Relaxed structures from a DFT study of these cases:
- bis(ethylcyclopentadienyl)ruthenium adsorbed on a full inhibitor layer of 1-hexyne (bound by BuCCH → C6H9* + ½ H2; 5.6 per nm²) on bare TiN(100)
- bis(ethylcyclopentadienyl)ruthenium adsorbed on a full inhibitor layer of 1-hexyne (bound by BuCCH → C6H9* + ½ H2; 5.6 per nm²), less one molecule per cell, on bare TiN(100)

They can include metastable forms and reference structures, such as a clean host or a free molecule. Learned potentials proposed many of the starting structures, and made any amorphous part.

A slab (C68H99N80RuTi80), relaxed in r2SCAN+rVV10 with the first 80 atoms held:
328
Lattice="13.3585 0 0 0 13.3585 0 0 0 32.5" pbc="T T F"
N 0 0 6
N 6.679 0 6
Ti 4.676 0.668 6
Ti 11.355 0.668 6
N 2.672 1.336 6
N 9.351 1.336 6
Ti 0.668 2.004 6
Ti 7.347 2.004 6
N 5.343 2.672 6
N 12.023 2.672 6
Ti 3.34 3.34 6
Ti 10.019 3.34 6
N 1.336 4.008 6
N 8.015 4.008 6
Ti 6.011 4.676 6
Ti 12.691 4.676 6
N 4.008 5.343 6
N 10.687 5.343 6
Ti 2.004 6.011 6
Ti 8.683 6.011 6
N 0 6.679 6
N 6.679 6.679 6
Ti 4.676 7.347 6
Ti 11.355 7.347 6
N 2.672 8.015 6
N 9.351 8.015 6
Ti 0.668 8.683 6
Ti 7.347 8.683 6
N 5.343 9.351 6
N 12.023 9.351 6
Ti 3.34 10.019 6
Ti 10.019 10.019 6
N 1.336 10.687 6
N 8.015 10.687 6
Ti 6.011 11.355 6
Ti 12.691 11.355 6
N 4.008 12.023 6
N 10.687 12.023 6
Ti 2.004 12.691 6
Ti 8.683 12.691 6
Ti 0 0 8.112
Ti 6.679 0 8.112
N 4.676 0.668 8.112
N 11.355 0.668 8.112
Ti 2.672 1.336 8.112
Ti 9.351 1.336 8.112
N 0.668 2.004 8.112
N 7.347 2.004 8.112
Ti 5.343 2.672 8.112
Ti 12.023 2.672 8.112
N 3.34 3.34 8.112
N 10.019 3.34 8.112
Ti 1.336 4.008 8.112
Ti 8.015 4.008 8.112
N 6.011 4.676 8.112
N 12.691 4.676 8.112
Ti 4.008 5.343 8.112
Ti 10.687 5.343 8.112
N 2.004 6.011 8.112
N 8.683 6.011 8.112
Ti 0 6.679 8.112
Ti 6.679 6.679 8.112
N 4.676 7.347 8.112
N 11.355 7.347 8.112
Ti 2.672 8.015 8.112
Ti 9.351 8.015 8.112
N 0.668 8.683 8.112
N 7.347 8.683 8.112
Ti 5.343 9.351 8.112
Ti 12.023 9.351 8.112
N 3.34 10.019 8.112
N 10.019 10.019 8.112
Ti 1.336 10.687 8.112
Ti 8.015 10.687 8.112
N 6.011 11.355 8.112
N 12.691 11.355 8.112
Ti 4.008 12.023 8.112
Ti 10.687 12.023 8.112
N 2.004 12.691 8.112
N 8.683 12.691 8.112
N 0.002 0.002 10.25
Ti 4.685 0.664 10.231
Ti 11.355 0.673 10.227
Ti 0.667 2.004 10.228
Ti 7.337 2.008 10.24
N 12.023 2.673 10.246
Ti 3.342 3.338 10.231
Ti 10.014 3.342 10.232
Ti 6.01 4.677 10.242
Ti 12.688 4.681 10.229
N 4.006 5.344 10.245
Ti 2.008 6.019 10.236
Ti 8.677 6.012 10.236
Ti 4.667 7.343 10.238
Ti 11.349 7.349 10.228
N 9.348 8.016 10.241
Ti 0.66 8.654 10.237
Ti 7.342 8.686 10.23
N 12.022 9.352 10.242
Ti 3.366 10.003 10.234
Ti 10.015 10.016 10.226
N 1.337 10.686 10.248
Ti 6.01 11.359 10.233
Ti 12.666 11.367 10.217
N 10.683 12.025 10.244
Ti 2.014 12.715 10.24
Ti 8.689 12.694 10.228
N 6.684 13.357 10.25
N 2.676 1.339 10.256
N 9.347 1.341 10.25
N 5.341 2.673 10.26
N 1.335 4.011 10.251
N 8.01 4.009 10.255
N 10.682 5.344 10.252
N 6.676 6.681 10.257
N 13.355 6.675 10.251
N 2.669 8.016 10.253
N 5.346 9.349 10.255
N 8.014 10.69 10.252
N 4.007 12.02 10.251
Ti 12.011 9.36 12.245
Ti 1.331 10.687 12.236
Ti 13.353 0.009 12.259
N 4.704 0.644 12.289
N 11.341 0.658 12.293
Ti 9.349 1.342 12.256
N 0.698 2.003 12.301
N 7.335 1.995 12.335
Ti 5.321 2.659 12.282
N 10.037 3.337 12.313
N 3.332 3.365 12.275
Ti 1.337 4.016 12.253
N 12.677 4.651 12.3
Ti 10.683 5.342 12.26
N 1.987 6.018 12.319
N 8.677 6.022 12.334
Ti 6.674 6.698 12.272
N 4.662 7.337 12.298
N 11.352 7.352 12.295
Ti 2.66 8.013 12.278
N 7.371 8.688 12.286
N 10.016 10.033 12.301
Ti 8.018 10.694 12.26
N 6.002 11.337 12.317
N 12.712 11.352 12.289
Ti 4.011 12.02 12.259
N 8.708 12.691 12.3
N 6.006 4.68 12.353
N 0.658 8.684 12.354
N 3.34 10.023 12.369
N 1.999 12.693 12.386
Ti 6.685 0.007 12.502
Ti 2.66 1.333 12.493
Ti 12.013 2.679 12.478
Ti 7.996 4.022 12.498
Ti 4.016 5.344 12.506
Ti 13.336 6.684 12.499
Ti 9.342 8.027 12.489
Ti 5.345 9.359 12.503
Ti 10.684 12.035 12.487
C 3.235 1.605 14.48
C 12.265 2.301 14.497
C 8.223 3.874 14.533
C 13.138 6.332 14.547
C 9.527 8.103 14.531
C 5.657 8.918 14.511
C 11.031 11.852 14.537
C 6.946 13.04 14.526
C 3.861 5.295 14.554
H 2.889 9.045 14.707
H 13.181 9.287 14.711
H 1.875 7.548 14.786
H 0.927 10.678 14.814
H 2.998 12.092 14.876
C 4.099 1.893 15.31
C 6.054 8.206 15.433
C 2.354 8.348 15.362
C 0.364 9.935 15.408
C 11.73 11.369 15.426
C 12.759 1.746 15.474
C 7.391 12.451 15.509
C 8.685 3.467 15.594
C 12.984 5.707 15.595
C 3.489 5.155 15.714
C 9.955 8.007 15.676
H 3.696 10.681 15.707
C 3.581 11.764 15.745
H 4.577 12.208 15.662
H 6.095 1.811 15.876
H 3.128 7.872 15.967
H 7.581 7.063 16.239
C 1.326 9.08 16.212
H 0.446 0.172 16.346
C 5.149 2.222 16.255
H 5.279 3.312 16.268
C 12.691 10.683 16.269
H 5.972 6.393 16.447
H 8.979 11.465 16.396
C 6.544 7.329 16.48
C 0.016 1.138 16.635
C 7.944 11.738 16.641
H 10.271 2.712 16.702
H 0.254 4.078 16.695
H 11.891 4.311 16.687
C 9.212 2.962 16.841
C 12.841 4.855 16.765
H 0.732 8.341 16.765
H 7.398 10.793 16.763
H 0.874 1.752 16.947
H 11.608 7.714 16.875
H 12.192 9.949 16.91
H 13.196 11.384 16.947
C 10.516 7.765 16.985
H 1.838 9.697 16.956
H 1.852 11.845 17.037
C 2.877 12.224 17.017
H 2.793 13.315 16.998
H 8.713 2.012 17.069
H 2.703 3.887 17.15
C 3.007 4.941 17.063
H 2.095 5.533 17.21
H 10.213 6.758 17.304
H 11.649 0.219 17.549
H 5.037 10.28 17.548
H 4.908 0.602 17.656
C 4.919 1.695 17.676
H 8.391 0.143 17.792
C 12.421 0.949 17.82
H 9.649 4.818 17.845
H 10.463 9.767 17.797
H 4.963 4.784 17.941
C 6.492 7.928 17.891
H 6.994 8.902 17.883
H 11.9 1.894 18.003
H 3.93 2.008 18.036
C 9.029 3.93 18.014
H 7.993 4.28 18.023
C 7.913 12.531 17.953
C 12.932 5.529 18.14
H 0.361 6.291 18.143
C 10.161 8.759 18.094
C 4.01 5.265 18.177
H 4.206 6.342 18.186
H 5.453 8.129 18.178
H 9.076 8.802 18.215
H 6.873 12.727 18.234
H 6.967 1.826 18.261
C 3.597 11.821 18.273
H 12.002 6.058 18.352
H 2.266 7.852 18.409
C 4.673 10.885 18.365
C 6 2.171 18.635
H 6.046 3.263 18.618
H 8.167 6.784 18.601
H 9.687 11.692 18.804
C 7.149 7.026 18.925
H 0.379 9.731 18.947
H 0.289 12.925 18.944
H 6.617 6.07 18.963
C 13.143 0.53 19.094
H 0.794 4.029 19.076
C 8.633 11.806 19.079
H 12.434 3.738 19.216
H 11.894 8.181 19.225
H 8.234 10.789 19.165
H 0.579 1.259 19.302
C 13.193 4.527 19.255
C 2.133 8.382 19.34
H 10.428 3.007 19.358
C 9.375 3.306 19.357
C 10.828 8.362 19.405
H 8.799 2.383 19.484
H 3.209 3.762 19.485
C 3.523 4.811 19.547
C 1.143 9.375 19.625
C 3.437 12.41 19.57
H 10.414 7.401 19.736
C 5.186 10.905 19.699
H 2.627 5.381 19.816
Ru 3.116 10.274 19.794
H 2.712 13.172 19.822
H 5.829 0.592 20.098
C 5.799 1.68 20.059
H 6.001 10.305 20.077
H 11.43 13.048 20.13
H 11.148 10.338 20.238
H 8.87 0.19 20.348
C 12.2 0.451 20.286
C 7.188 7.654 20.31
H 7.769 8.58 20.297
H 11.687 1.404 20.438
H 5.436 4.319 20.448
H 9.66 5.178 20.413
C 4.422 11.855 20.447
C 8.521 12.515 20.42
H 4.828 1.993 20.452
C 9.101 4.245 20.522
C 2.938 8.225 20.508
C 10.686 9.388 20.518
H 8.04 4.504 20.569
C 4.569 4.952 20.646
C 13.186 5.179 20.631
H 3.781 7.562 20.61
H 6.572 2.065 20.731
H 0.548 6.001 20.68
H 4.936 5.975 20.729
H 6.184 7.909 20.658
H 9.64 9.59 20.752
H 7.484 12.54 20.762
H 12.201 5.597 20.856
H 7.642 6.989 21.047
C 1.331 9.836 20.97
H 13.252 11.383 20.956
H 12.729 0.211 21.209
H 9.118 12.018 21.188
H 0.075 4.465 21.419
H 11.171 9.039 21.432
H 9.38 3.798 21.478
C 2.448 9.117 21.508
H 4.561 12.106 21.489
H 4.164 4.664 21.618
C 0.467 10.818 21.695
H 1.921 12.382 22.033
H 13.088 10.262 22.288
H 2.864 9.242 22.497
C 1.221 11.775 22.61
H 0.53 12.439 23.132
H 1.794 11.236 23.367
